Relaxed surfaces of Al13Ge2Zr5 (Immm)

Miller indices refer to the conventional cell with roughly a = 19.6 Å, b = 3.9 Å, c = 9.1 Å. A slab's termination, or an adsorbate's site, needn't be the most stable one. Unless it was free, the lattice is the bulk crystal's, which may come from another functional.

A (512) slab (65 Al, 10 Ge and 25 Zr atoms), relaxed in r2SCAN:
100
Lattice="11.9727 0 0 0.3949 12.2836 0 0 0 24.5424" pbc="T T F"
Ge 11.695 3.229 7.128
Ge 7.042 5.7 7.16
Al 4.928 0.594 7.502
Zr 1.172 5.493 7.509
Al 4.179 5.558 7.492
Al 2.76 7.887 7.466
Al 7.696 0.775 7.581
Zr 10.689 0.771 7.612
Al 2.986 3.148 7.605
Al 8.905 3.165 7.561
Zr 5.961 3.265 7.598
Al 10.222 5.596 7.631
Al 11.528 7.916 7.585
Zr 8.469 7.967 7.557
Al 5.549 8.088 7.587
Al 10.202 10.289 7.592
Zr 3.831 10.497 7.576
Al 0.923 10.571 7.589
Al 1.751 0.647 7.655
Al 6.805 10.449 7.655
Ge 4.616 3.861 9.843
Zr 1.279 8.704 9.84
Al 0.454 1.333 9.917
Zr 3.422 1.411 9.943
Al 6.369 1.41 9.889
Ge 9.36 1.373 9.855
Zr 10.684 3.739 9.853
Al 1.636 3.832 9.858
Al 7.711 3.815 9.933
Zr 5.984 6.205 9.852
Al 11.928 6.246 9.893
Al 2.924 6.269 9.875
Al 8.975 6.253 9.935
Al 4.265 8.718 9.915
Al 7.261 8.7 9.939
Al 10.226 8.687 9.922
Al 2.544 11.19 9.925
Al 5.487 11.179 9.898
Zr 8.544 11.212 9.875
Al 11.568 11.175 9.942
Zr 8.151 1.958 12.217
Zr 3.442 4.429 12.215
Al 1.714 6.928 12.244
Al 2.955 9.398 12.234
Ge 7.272 11.829 12.245
Al 4.227 11.855 12.245
Ge 2.148 2.035 12.298
Al 5.193 2.009 12.298
Al 11.106 2.039 12.268
Al 0.423 4.497 12.263
Al 6.466 4.466 12.308
Al 9.426 4.464 12.283
Al 4.71 6.932 12.271
Al 7.706 6.936 12.299
Zr 10.696 6.932 12.271
Zr 5.978 9.435 12.328
Al 8.998 9.367 12.28
Al 11.967 9.401 12.26
Al 10.287 11.825 12.275
Zr 1.27 11.906 12.326
Zr 5.604 0.169 14.599
Al 8.572 0.247 14.626
Al 3.933 2.685 14.645
Al 6.876 2.674 14.618
Al 9.825 2.689 14.601
Al 5.155 5.146 14.628
Al 2.159 5.164 14.604
Al 11.167 5.177 14.621
Al 0.446 7.611 14.607
Al 9.465 7.618 14.65
Al 1.71 10.049 14.609
Al 2.657 0.171 14.653
Ge 11.638 0.207 14.688
Zr 0.876 2.652 14.667
Zr 8.141 5.16 14.702
Al 6.496 7.595 14.668
Zr 3.436 7.659 14.69
Ge 4.804 10.003 14.699
Al 7.785 10.032 14.685
Zr 10.709 10.125 14.689
Zr 10.309 0.809 16.931
Al 7.274 0.933 16.888
Al 2.615 3.415 16.887
Al 11.17 8.268 16.912
Zr 3.46 10.599 16.944
Al 6.434 10.716 16.937
Al 1.329 0.806 16.961
Al 4.097 0.986 17.04
Al 8.497 3.293 16.953
Zr 5.589 3.367 16.966
Al 11.191 3.575 16.951
Al 3.871 5.776 16.955
Zr 0.951 5.897 16.985
Al 9.865 5.948 16.957
Zr 8.249 8.371 17.033
Al 0.516 10.699 16.982
Al 6.661 5.977 17.076
Al 5.241 8.306 17.051
Ge 2.378 8.164 17.382
Ge 9.698 10.636 17.414

A (001) slab (39 Al, 6 Ge and 15 Zr atoms), relaxed in r2SCAN with the first 20 atoms held:
60
Lattice="3.909 0 0 0 19.6068 0 0 0 26.3814" pbc="T T F"
Al 0 1.951 12.041
Al 1.954 3.913 12.034
Al 1.954 15.694 12.034
Al 0 17.656 12.041
Al 1.954 0 12.083
Al 0 5.89 12.127
Al 1.954 7.852 12.12
Al 0 9.803 12.078
Al 1.954 11.754 12.12
Al 0 13.717 12.127
Al 0 0 14.347
Zr 1.954 2.021 14.347
Ge 0 3.906 14.347
Zr 1.954 5.806 14.347
Al 0 7.836 14.347
Zr 1.954 9.803 14.347
Al 0 11.771 14.347
Zr 1.954 13.801 14.347
Ge 0 15.701 14.347
Zr 1.954 17.585 14.347
Al 0 5.905 7.455
Al 0 13.702 7.455
Al 1.954 3.887 7.596
Al 1.954 7.898 7.617
Al 1.954 11.709 7.617
Al 1.954 15.72 7.596
Al 1.954 0 7.729
Al 0 1.965 7.722
Al 0 17.642 7.722
Al 0 9.803 7.76
Ge 1.954 5.895 9.719
Ge 1.954 13.712 9.719
Zr 0 0 9.832
Zr 0 4.006 9.784
Zr 0 7.769 9.819
Zr 0 11.837 9.819
Zr 0 15.6 9.784
Al 1.954 1.982 9.9
Al 1.954 9.803 9.935
Al 1.954 17.624 9.9
Al 1.954 0 16.626
Al 0 5.893 16.594
Al 1.954 7.79 16.583
Al 0 9.803 16.57
Al 1.954 11.816 16.583
Al 0 13.714 16.594
Al 0 1.975 16.664
Al 1.954 3.986 16.703
Al 1.954 15.621 16.703
Al 0 17.632 16.664
Al 1.954 9.803 18.556
Al 1.954 2 18.733
Al 1.954 17.607 18.733
Zr 0 0 18.858
Zr 0 4.108 18.92
Zr 0 7.709 18.865
Zr 0 11.898 18.865
Zr 0 15.498 18.92
Ge 1.954 5.923 19.352
Ge 1.954 13.684 19.352

A (100) slab (26 Al, 4 Ge and 10 Zr atoms), relaxed in r2SCAN:
40
Lattice="3.909 0 0 0 9.0678 0 0 0 32.7976" pbc="T T F"
Zr 1.961 0.059 7.52
Ge 1.961 3.71 7.474
Al 0.006 2.125 7.584
Al 0.006 6.975 7.636
Zr 0.006 4.54 9.385
Al 1.961 6.868 9.482
Al 0.006 9.065 9.523
Al 1.961 2.229 9.639
Al 1.961 4.623 11.43
Zr 1.961 0.043 11.507
Al 0.006 2.335 11.501
Al 0.006 6.844 11.464
Al 1.961 2.279 13.439
Al 1.961 6.883 13.424
Al 0.006 0.033 13.459
Zr 0.006 4.584 13.497
Al 0.006 2.271 15.4
Ge 1.961 4.58 15.381
Al 0.006 6.897 15.393
Zr 1.961 0.049 15.483
Zr 0.006 4.583 17.282
Ge 0.006 0.046 17.384
Al 1.961 2.363 17.372
Al 1.961 6.805 17.365
Zr 1.961 0.05 19.267
Al 0.006 2.349 19.34
Al 1.961 4.567 19.306
Al 0.006 6.813 19.325
Al 0.006 0.089 21.334
Al 1.961 2.31 21.3
Zr 0.006 4.577 21.258
Al 1.961 6.868 21.264
Al 0.006 6.763 23.126
Al 1.961 4.531 23.242
Al 0.006 2.334 23.282
Zr 1.961 0.006 23.38
Al 1.961 2.441 25.129
Zr 0.006 4.593 25.245
Al 1.961 6.659 25.18
Ge 0.006 8.244 25.291

A (101) slab (52 Al, 8 Ge and 20 Zr atoms), relaxed in r2SCAN:
80
Lattice="7.818 0 0 1.9545 10.8011 0 0 0 31.4605" pbc="T T F"
Al 7.818 0.275 8.059
Al 1.981 4.462 8.154
Al 5.837 4.457 8.168
Zr 3.844 8.909 8.447
Zr 7.884 8.906 8.44
Ge 1.955 7.05 8.576
Ge 5.863 7.137 8.591
Al 7.824 2.866 8.805
Al 3.903 2.898 8.877
Al 2.056 0.902 9.577
Al 5.757 0.907 9.57
Zr 7.807 5.611 9.844
Zr 3.92 5.649 9.887
Al 5.864 9.9 10.407
Al 1.953 9.895 10.51
Al 1.956 3.784 10.837
Al 5.861 3.793 10.87
Al 3.918 8.217 11.249
Al 7.808 8.213 11.239
Zr 3.908 1.924 11.582
Zr 7.818 1.909 11.566
Al 1.949 6.432 11.956
Al 5.869 6.425 11.971
Al 1.961 0.106 12.429
Al 5.855 0.106 12.425
Al 3.904 4.637 12.829
Al 7.823 4.625 12.818
Zr 1.951 9.069 13.315
Zr 5.865 9.066 13.307
Al 1.952 2.856 13.659
Al 5.866 2.857 13.663
Ge 3.909 7.335 14.074
Ge 7.816 7.334 14.071
Al 3.909 1.06 14.444
Al 7.817 1.064 14.434
Zr 1.952 5.636 14.893
Zr 5.865 5.635 14.894
Al 3.908 10.085 15.271
Al 7.819 10.086 15.27
Al 3.908 3.811 15.734
Al 7.819 3.802 15.727
Al 1.955 8.329 16.19
Al 5.863 8.328 16.19
Zr 1.957 1.976 16.568
Zr 5.862 1.978 16.567
Al 3.91 6.549 17.026
Al 7.818 6.553 17.017
Ge 3.911 0.279 17.389
Ge 7.818 0.278 17.387
Al 1.957 4.757 17.801
Al 5.861 4.756 17.798
Zr 3.912 9.345 18.146
Zr 7.816 9.348 18.153
Al 3.904 2.988 18.643
Al 7.823 2.976 18.632
Al 1.948 7.507 19.031
Al 5.872 7.507 19.036
Al 1.96 1.18 19.504
Al 5.858 1.188 19.49
Zr 3.909 5.704 19.895
Zr 7.819 5.689 19.879
Al 1.946 10.196 20.211
Al 5.873 10.2 20.221
Al 1.953 3.828 20.624
Al 5.866 3.819 20.59
Al 3.91 8.519 20.95
Al 7.817 8.514 21.053
Zr 3.92 2.002 21.616
Zr 7.807 1.964 21.573
Al 1.853 6.711 21.884
Al 5.97 6.706 21.89
Al 7.824 4.714 22.583
Al 3.903 4.747 22.656
Ge 5.864 0.475 22.87
Ge 1.954 0.562 22.885
Zr 2.019 9.505 23.014
Zr 5.797 9.508 23.02
Al 1.928 3.15 23.307
Al 5.89 3.156 23.292
Al 3.909 7.338 23.401
